Relaxed structures: amorphous Si66P28Al6 oxide

A learned potential made each cell by melting and quenching, and DFT then relaxed it at 0 K.

A cell of the glass, with its volume free (AlO66P9Si21), relaxed in r2SCAN+rVV10:
97
Lattice="11.4167 0 0 0 11.4167 0 0 0 11.4167" pbc="T T T"
O 6.043 11.075 0.189
O 3.854 9.063 0.268
P 7.434 10.374 0.426
O 4.354 1.779 0.505
O 1.257 7.613 0.598
O 5.799 6.828 0.766
Si 2.955 2.538 0.852
O 9.844 3.102 0.92
O 11.014 11.398 0.873
O 8.398 11.285 1.008
Si 5.153 0.581 1.208
O 7.172 9.044 1.16
O 2.039 1.563 1.736
O 3.209 3.888 1.737
Si 6.267 7.857 1.899
Si 3.836 9.436 1.852
O 4.126 11.024 1.974
O 0.017 4.869 2.127
Si 1.103 8.204 2.11
O 11.241 9.17 2.135
O 6.161 1.266 2.283
Si 10.464 3.576 2.322
Si 10.931 10.715 2.346
O 2.406 9.101 2.455
O 5.034 8.64 2.567
O 7.166 7.058 2.941
O 4.126 5.854 3.015
Si 1.236 1.45 3.131
O 11.375 2.45 3.062
P 3.411 4.602 3.147
O 9.234 4.049 3.25
O 1.021 7.053 3.214
O 9.555 10.954 3.214
O 0.651 11.382 3.279
O 9.556 7.701 3.412
Si 0.602 5.543 3.488
P 6.408 1.431 3.805
O 1.985 4.69 3.806
P 8.259 7.422 4.032
O 7.324 0.144 4.13
O 4.101 3.527 4.071
O 7.015 2.689 4.186
O 2.291 1.685 4.333
O 5.009 1.123 4.466
P 8.865 11.372 4.509
Si 9.372 4.844 4.655
O 10.96 5.306 4.703
O 8.332 6.068 4.849
O 9.404 1.353 4.895
Si 3.741 2.135 4.859
O 7.6 8.465 4.901
O 9.046 10.405 5.614
O 8.956 3.846 5.838
Si 8.921 2.29 6.192
O 3.718 2.288 6.478
Al 7.847 9.216 6.536
O 7.55 1.634 6.701
O 6.679 10.487 6.798
O 3.134 11.274 6.828
O 10.117 2.192 7.28
O 7.484 7.67 7.321
Si 6.744 0.473 7.51
P 3.765 1.003 7.459
O 5.252 0.957 7.848
O 8.924 9.728 8.13
O 10.836 4.739 8.249
Si 10.765 3.115 8.428
O 7.516 5.169 8.535
O 0.865 2.622 8.606
Si 7.855 6.82 8.577
O 3.152 1.478 8.815
O 7.639 0.356 8.921
O 9.44 6.902 8.88
O 6.458 2.922 9.071
Si 10.623 5.934 9.347
P 8.622 10.643 9.252
O 4.617 9.776 9.378
Si 1.794 1.818 9.622
P 6.85 4.211 9.595
O 0.48 6.894 9.598
O 9.897 2.801 9.765
O 2.363 8.656 9.778
O 7.031 7.263 9.918
O 9.87 11.317 9.857
O 4.363 7.306 10.038
P 3.865 8.798 10.139
O 1.031 0.483 10.157
O 5.661 5.042 10.218
O 7.903 9.842 10.416
Si 0.999 8.118 10.499
O 0.04 9.423 10.536
Si 5.731 6.629 10.602
Si 11.231 11.009 10.738
O 7.854 4.125 10.823
O 10.245 5.202 10.756
O 2.202 2.79 10.866
Si 9.454 3.8 10.947

A cell of the glass, with its volume free (Al3O69P9Si21), relaxed in r2SCAN+rVV10:
102
Lattice="11.0339 0 0 0 11.0339 0 0 0 11.0339" pbc="T T T"
O 7.019 8.098 0.11
O 1.439 1.951 0.238
Si 7.785 9.505 0.31
O 9.543 4.583 0.406
Si 6.436 6.591 0.382
O 6.703 10.694 0.424
Si 1.86 3.453 0.568
Si 2.356 10.124 0.566
O 3.444 3.636 0.942
O 3.438 0.245 0.989
Si 6.657 1.109 1.138
O 4.973 6.657 1.121
O 7.443 5.779 1.367
O 0.865 4.076 1.601
O 9.698 7.027 1.589
Si 9.014 5.553 1.66
O 8.673 9.449 1.656
O 8.061 1.455 1.888
O 1.694 9.653 1.963
O 5.561 0.938 2.299
P 4.193 3.691 2.316
O 5.644 3.668 2.261
Si 3.983 0.766 2.462
Si 4.374 6.615 2.632
Si 9.232 8.253 2.569
Al 10.824 3.604 2.887
O 3.674 5.088 2.913
O 3.357 7.859 2.897
O 3.54 2.339 2.955
O 9.53 4.769 2.952
O 10.014 2.075 3.139
Si 2.605 9.27 3.279
P 8.628 1.482 3.353
O 10.467 8.753 3.433
O 8.068 7.666 3.536
O 3.54 10.623 3.492
O 5.593 6.796 3.65
O 7.695 2.674 3.99
O 8.508 0.266 4.143
O 1.064 3.341 4.09
Si 6.66 7.811 4.308
O 1.695 9.064 4.583
O 6.179 9.286 4.578
Si 0.231 8.389 4.783
O 0.373 6.801 4.999
O 7.138 4.678 5.284
P 7.349 3.09 5.449
P 1.431 3.499 5.519
O 2.801 4.245 5.573
O 5.87 2.663 5.723
O 6.879 7.049 5.784
O 10.434 9.003 6.031
O 1.623 2.105 6.175
Al 10.756 5.839 6.242
O 3.385 6.839 6.22
Al 6.185 9.884 6.246
O 0.366 4.231 6.282
P 7.543 5.792 6.312
O 9.035 5.894 6.292
O 8.326 2.773 6.483
Si 3.461 5.289 6.641
O 4.738 9.109 6.812
O 7.792 9.419 6.773
O 5.918 0.418 6.928
O 2.449 10.892 6.958
Si 5.432 1.884 7.132
Si 9.318 9.382 7.115
O 4.907 4.871 7.15
P 2.432 1.263 7.288
O 3.785 2.046 7.328
Si 3.895 7.939 7.373
O 7.089 5.582 7.742
O 0.178 6.451 7.821
O 2.442 5.097 7.947
O 9.829 10.708 7.887
O 2.533 8.295 8.239
O 9.448 8.159 8.293
O 6.022 2.69 8.422
O 4.806 7.081 8.426
O 1.709 1.637 8.628
Si 5.558 5.639 8.58
P 10.398 7.14 8.87
O 7.996 1.198 9.132
O 10.573 3.889 9.189
Si 9.239 0.211 9.285
P 2.866 5.061 9.42
Si 7.157 2.484 9.549
O 4.325 4.718 9.528
O 8.09 3.852 9.611
O 9.432 6.13 9.592
Si 2.087 7.916 9.722
O 0.396 7.812 9.834
O 10.4 1.111 9.948
P 9.47 4.499 9.906
Si 0.957 1.108 9.996
O 6.371 5.845 10.005
O 1.943 4.076 10.09
O 2.541 6.391 10.103
O 8.801 9.951 10.16
O 1.405 10.645 10.396
O 2.841 8.746 10.874
O 6.474 2.219 10.998

A cell of the glass, with its volume free (AlO66P9Si21), relaxed in r2SCAN+rVV10:
97
Lattice="11.6507 0 0 0 11.6507 0 0 0 11.6507" pbc="T T T"
Si 3.246 3.402 0.287
Si 5.146 5.866 0.298
O 8.435 6.925 0.441
O 4.389 4.482 0.607
Si 9.465 5.659 0.673
O 0.787 0.104 0.85
O 7.434 1.783 0.883
O 11.399 2.323 1.028
Si 1.945 10.641 1.034
O 3.416 11.346 1.111
O 10.978 6.063 1.223
O 2.259 3.307 1.562
O 5.426 6.614 1.713
P 11.447 0.9 1.778
O 9.221 4.682 1.992
O 10.23 0.228 2.17
Si 0.819 2.96 2.157
O 1.646 9.812 2.359
O 2.976 7.552 2.539
Si 10.636 5.223 2.629
O 0.748 1.499 2.943
Si 4.508 7.165 2.883
O 0.161 4.171 2.965
Si 1.91 8.543 3.275
O 5.299 8.557 3.441
O 0.527 7.93 3.754
O 10.344 6.129 3.916
O 5.541 1.873 4.02
O 4.507 6.139 4.115
O 9.631 8.617 4.485
Si 10.834 7.513 4.555
O 2.75 9.017 4.618
O 7.684 3.317 4.653
O 7.158 9.487 4.821
O 2.815 11.605 4.797
P 6.6 2.268 4.919
P 5.733 8.978 4.851
O 7.429 0.859 5.317
O 4.835 10.142 5.347
P 3.207 10.328 5.324
O 6.806 5.54 5.396
Si 5.333 6.153 5.483
Si 8.673 9.32 5.559
O 9.198 10.894 5.684
O 1.334 4.977 5.786
O 5.558 7.801 5.805
O 9.699 1.665 6.145
O 11.104 7.31 6.103
P 8.639 0.557 6.195
Si 7.297 4.221 6.277
O 6.263 2.837 6.371
O 0.318 10.281 6.603
O 8.895 4.182 6.684
O 4.495 5.5 6.668
O 2.876 9.991 6.832
O 8.433 8.683 6.971
Si 9.865 3.018 7.145
O 11.402 3.442 7.061
P 0.841 4.576 7.09
P 1.386 9.74 7.429
Si 11.578 7.302 7.624
O 1.346 8.19 7.644
O 8.199 0.395 7.669
O 6.749 4.775 7.807
O 0.209 5.721 7.965
O 1.87 3.939 8.078
Si 5.269 5.28 8.112
O 9.455 2.451 8.609
O 10.55 7.916 8.638
Al 8.856 8.298 8.635
O 5.13 6.767 8.781
O 1.562 10.37 8.836
O 4.347 4.256 8.984
Si 8.725 1.107 9.09
Si 2.776 4.569 9.271
O 2.613 6.193 9.285
O 7.94 7.026 9.347
O 3.523 8.761 9.454
O 8.538 9.716 9.63
Si 3.845 7.201 9.664
O 9.773 0.167 9.886
O 7.412 1.245 10.028
Si 2.695 10.036 9.978
O 3.613 11.357 10.171
O 2.36 3.887 10.664
Si 7.91 6.195 10.681
P 9.304 10.503 10.695
O 9.094 5.017 10.854
O 6.436 5.589 11.04
O 4.167 6.932 11.22
O 1.958 9.697 11.369
O 10.374 9.872 11.435
O 5.79 0.104 11.529
Si 4.194 0.415 11.527
P 7.217 0.753 11.547
O 3.922 1.989 11.562
O 8.14 11.119 11.632

A cell of the glass, with its volume free (Al3O69P9Si21), relaxed in r2SCAN+rVV10:
102
Lattice="11.3555 0 0 0 11.3555 0 0 0 11.3555" pbc="T T T"
O 4.685 1.599 0.084
O 5.568 6.447 0.167
Si 7.029 7.372 0.296
Si 7.976 0.499 0.415
O 7.847 5.951 0.399
O 0.162 3.072 0.54
Si 9.343 5.428 0.595
O 8.48 8.293 0.626
P 3.498 2.523 0.689
Al 0.664 1.511 1.039
O 10.317 6.67 1.044
O 8.757 1.718 1.1
O 4.313 10.235 1.107
O 2.463 1.562 1.261
O 6.204 8.46 1.323
O 6.907 11.069 1.317
P 9.676 8.011 1.569
O 10.614 9.113 1.721
O 9.261 4.306 1.755
Si 5.858 9.94 1.786
O 4.233 3.273 1.854
Si 8.483 2.963 2.088
O 6.893 3.176 2.137
O 11.187 1.179 2.565
Si 5.485 3.046 2.91
O 9.011 7.446 2.914
O 5.658 10.243 3.344
O 5.345 1.527 3.432
O 9.146 2.458 3.493
P 10.516 1.763 3.782
O 5.479 4.142 4.071
Si 5.904 0.242 4.221
O 8.955 9.636 4.187
O 0.044 2.784 4.424
Si 8.733 8.055 4.391
O 7.476 0.424 4.549
O 10.09 0.604 4.709
O 7.309 7.652 4.945
Si 8.811 10.995 5.011
O 9.964 7.528 5.403
O 5.086 0.098 5.59
O 4.636 8.854 5.56
Si 5.527 4.53 5.656
O 11.128 5.326 5.721
Al 5.811 7.628 5.835
O 5.118 6.047 5.893
Al 0.29 3.583 5.964
O 7.08 4.413 6.234
Si 4.23 10.222 6.214
O 2.648 10.679 6.15
O 1.959 3.645 6.314
O 2.115 7.54 6.312
O 0.726 0.98 6.421
O 4.623 3.383 6.368
P 10.398 6.438 6.396
O 8.776 10.559 6.556
P 1.921 0.408 7.02
O 10.381 3.133 7.011
Si 3.213 3.115 7.118
O 9.094 5.999 7.099
O 3.02 1.463 7.382
Si 7.859 4.981 7.521
O 11.276 7.096 7.525
O 6.445 8.068 7.507
P 1.593 7.191 7.618
O 8.461 1.47 7.821
O 4.574 10.255 7.808
Si 8.589 11.24 8.005
Si 9.453 2.695 8.203
O 2.02 5.92 8.302
O 1.588 10.993 8.356
O 8.397 3.881 8.508
O 6.884 5.852 8.5
O 3.371 3.8 8.568
O 7.173 10.669 8.603
O 1.838 8.329 8.707
P 6.327 7.252 8.757
Si 5.607 10.868 8.841
O 9.896 10.982 8.891
O 5.23 1.09 9.087
O 4.822 7.074 9.102
Si 1.488 9.753 9.391
Si 2.421 4.69 9.515
O 10.272 2.444 9.579
O 0.914 4.158 9.609
O 5.848 3.416 10.037
O 7.031 7.87 9.974
O 0.093 9.531 10.14
O 5.188 10.027 10.22
P 5.732 1.996 10.27
Si 10.476 10.84 10.421
Si 11.042 3.58 10.472
O 2.676 10.263 10.488
O 7.039 1.237 10.643
O 9.987 4.808 10.629
O 3.056 5.781 10.559
Si 4.299 6.742 10.647
O 2.957 3.412 11.009
O 0.153 0.463 11.128
P 3.954 9.684 11.082
O 3.689 8.196 11.162
O 9.049 10.828 11.203

A cell of the glass, with its volume free (AlO68P9Si22), relaxed in r2SCAN+rVV10:
100
Lattice="11.1434 0 0 0 11.1434 0 0 0 11.1434" pbc="T T T"
Si 10.602 6.517 0.147
O 9.56 10.514 0.249
Si 3.355 3.438 0.279
O 7.538 7.327 0.532
O 4.966 3.343 0.553
Si 5.902 4.654 0.659
O 9.687 5.344 0.71
O 7.063 10.092 1.029
O 4.953 5.79 1.308
O 0.462 0.093 1.367
O 7.296 4.381 1.423
O 10.967 7.478 1.468
O 2.578 3.247 1.651
O 3.003 0.028 1.918
Si 8.738 4.883 1.943
O 5.1 8.318 1.993
O 1.512 9.121 2.18
Si 6.383 9.279 2.251
P 1.672 10.76 2.294
Si 4.813 6.808 2.536
O 9.661 3.71 2.605
P 0.359 8.205 2.687
O 8.574 6.051 3.06
O 7.454 8.44 3.131
Si 2.277 3.345 3.216
O 5.768 10.487 3.172
O 3.404 6.715 3.328
O 10.398 9.035 3.346
O 1.554 4.798 3.374
O 5.945 6.348 3.587
O 1.303 2.202 3.669
O 0.933 7.233 3.691
O 1.161 10.961 3.706
O 10.081 1.643 3.835
Si 7.427 6.936 3.765
P 9.318 2.965 3.953
O 3.665 3.446 4.074
Si 2.107 6.109 4.071
O 5.261 1.418 4.248
O 7.886 3.031 4.205
P 6.193 0.217 4.361
O 7.598 0.401 4.63
Si 0.382 1.105 4.566
Si 10.175 9.577 4.966
Si 4.596 2.652 5.137
O 10.204 3.678 5.071
O 10.6 11.029 5.317
O 7.613 6.978 5.373
O 8.646 9.326 5.397
O 5.502 10.443 5.588
O 2.149 5.844 5.67
O 11.054 8.46 5.742
O 5.666 3.528 5.877
O 10.161 5.937 5.856
O 1.068 1.533 6.022
O 3.693 1.856 6.215
O 2.603 10.568 6.2
Si 8.03 8.184 6.333
P 9.914 4.461 6.426
O 3.046 7.915 6.617
Si 2.416 1.003 6.684
O 8.43 4.329 6.715
Si 10.555 7.264 6.706
P 5.851 10.06 7.035
Al 6.8 3.844 7.133
Si 2.169 6.618 7.107
O 6.688 8.777 7.068
Si 2.982 9.396 7.214
O 9.169 7.765 7.405
O 10.864 4.136 7.48
O 0.671 6.994 7.633
O 6.619 0.013 7.727
O 4.538 9.753 7.745
O 6.136 5.333 7.845
O 2.53 0.941 8.291
O 6.826 2.558 8.336
O 2.698 5.937 8.469
O 1.981 9.303 8.459
Si 6.464 1.165 8.961
P 6.103 6.087 9.147
O 7.583 6.78 9.19
O 5.077 7.1 9.378
O 4.956 0.961 9.467
Si 3.347 0.89 9.68
O 7.924 9.127 9.902
Si 2.333 6.176 10.049
O 7.494 0.585 10.097
O 0.069 0.831 10.084
Si 2.138 9.271 10.062
O 6.269 5.018 10.263
O 9.676 7.448 10.305
P 8.123 7.645 10.367
O 3.043 10.575 10.392
O 2.923 2.204 10.492
O 0.748 6.052 10.498
O 2.593 7.766 10.5
O 0.622 9.543 10.709
O 3.03 4.914 10.781
Si 7.987 10.438 10.909
P 11.044 10.91 11.048

A cell of the glass, with its volume free (Al3O69P9Si21), relaxed in r2SCAN+rVV10:
102
Lattice="11.6283 0 0 0 11.6283 0 0 0 11.6283" pbc="T T T"
O 7.727 8.046 0.063
O 3.892 5.565 0.31
O 8.292 11.256 0.281
O 10.735 10.316 0.417
O 5.682 0.11 0.615
P 4.224 11.625 0.723
Si 2.382 9.326 1.029
O 5.432 7.562 1.095
O 2.79 7.777 1.096
O 3.771 10.147 1.084
Si 9.67 11.212 1.216
O 10.165 1.133 1.334
Al 2.728 2.407 1.342
Si 3.999 6.773 1.368
O 1.008 2.11 1.625
O 10.53 3.855 1.635
O 3.512 0.877 1.752
Si 11.122 2.305 1.877
O 1.399 9.634 2.272
O 3.265 3.645 2.406
O 9.289 10.625 2.638
O 4.036 6.176 2.845
P 10.24 4.22 3.146
O 10.667 2.624 3.545
Si 3.604 4.73 3.488
O 1.084 7.285 3.479
O 8.914 4.593 3.583
Si 0.957 8.889 3.627
O 11.412 5.051 3.67
O 11.075 9.27 4.004
Si 9.909 10.379 4.126
O 2.3 5.073 4.409
Si 0.955 5.955 4.396
O 4.819 4.294 4.472
O 10.481 0.118 4.733
O 1.946 9.434 4.787
O 8.745 9.708 5.036
Al 10.121 1.763 5.075
O 8.409 1.941 5.231
O 6.053 0.954 5.317
P 7.061 1.819 5.914
O 0.607 6.334 5.903
Si 5.35 4.316 5.972
O 6.601 3.291 6.195
O 10.869 2.744 6.283
Si 2.22 9.283 6.346
O 5.874 5.806 6.371
O 7.71 7.746 6.509
Si 8.553 9.123 6.515
O 3.327 10.455 6.694
O 2.81 7.861 6.781
O 4.145 3.915 6.963
Al 1.654 6.674 7.227
O 0.897 9.562 7.232
Si 6.728 6.766 7.318
O 9.98 8.911 7.25
O 7.445 1.261 7.415
O 7.733 10.203 7.4
Si 10.574 3.347 7.718
O 5.386 11.279 7.702
O 9.008 3.846 7.782
O 10.75 11.379 7.92
Si 11.122 9.774 7.983
P 3.956 10.889 8.017
Si 6.961 11.453 7.975
O 2.161 5.106 8.113
O 5.703 7.797 8.131
O 11.397 4.661 8.157
O 7.625 5.854 8.321
Si 3.409 4.018 8.384
O 3.17 0.331 8.656
O 0.683 6.828 8.719
O 10.97 2.262 8.851
O 2.787 2.646 8.875
O 4.063 9.597 8.894
P 8.227 4.55 8.955
O 6.99 3.592 9.101
P 0.774 5.352 9.122
Si 10.839 0.731 9.207
P 4.691 8.187 9.251
O 4.439 4.696 9.423
O 3.636 7.24 9.562
O 11.214 9.421 9.564
O 7.142 11.356 9.626
O 5.142 1.837 9.684
O 9.382 0.622 9.967
Si 3.501 1.634 10.046
O 9.004 4.765 10.163
O 0.312 0.183 10.254
Si 6.292 2.74 10.319
O 0.935 4.86 10.468
O 5.6 8.632 10.459
P 8.036 0.433 10.652
O 6.132 6.244 10.749
Si 0.168 10.267 10.822
Si 4.972 5.058 10.892
O 3.509 0.193 10.958
O 7.496 1.816 10.97
O 3.132 2.618 11.298
O 1.56 9.661 11.308
O 5.812 3.778 11.441
P 6.366 7.617 11.479
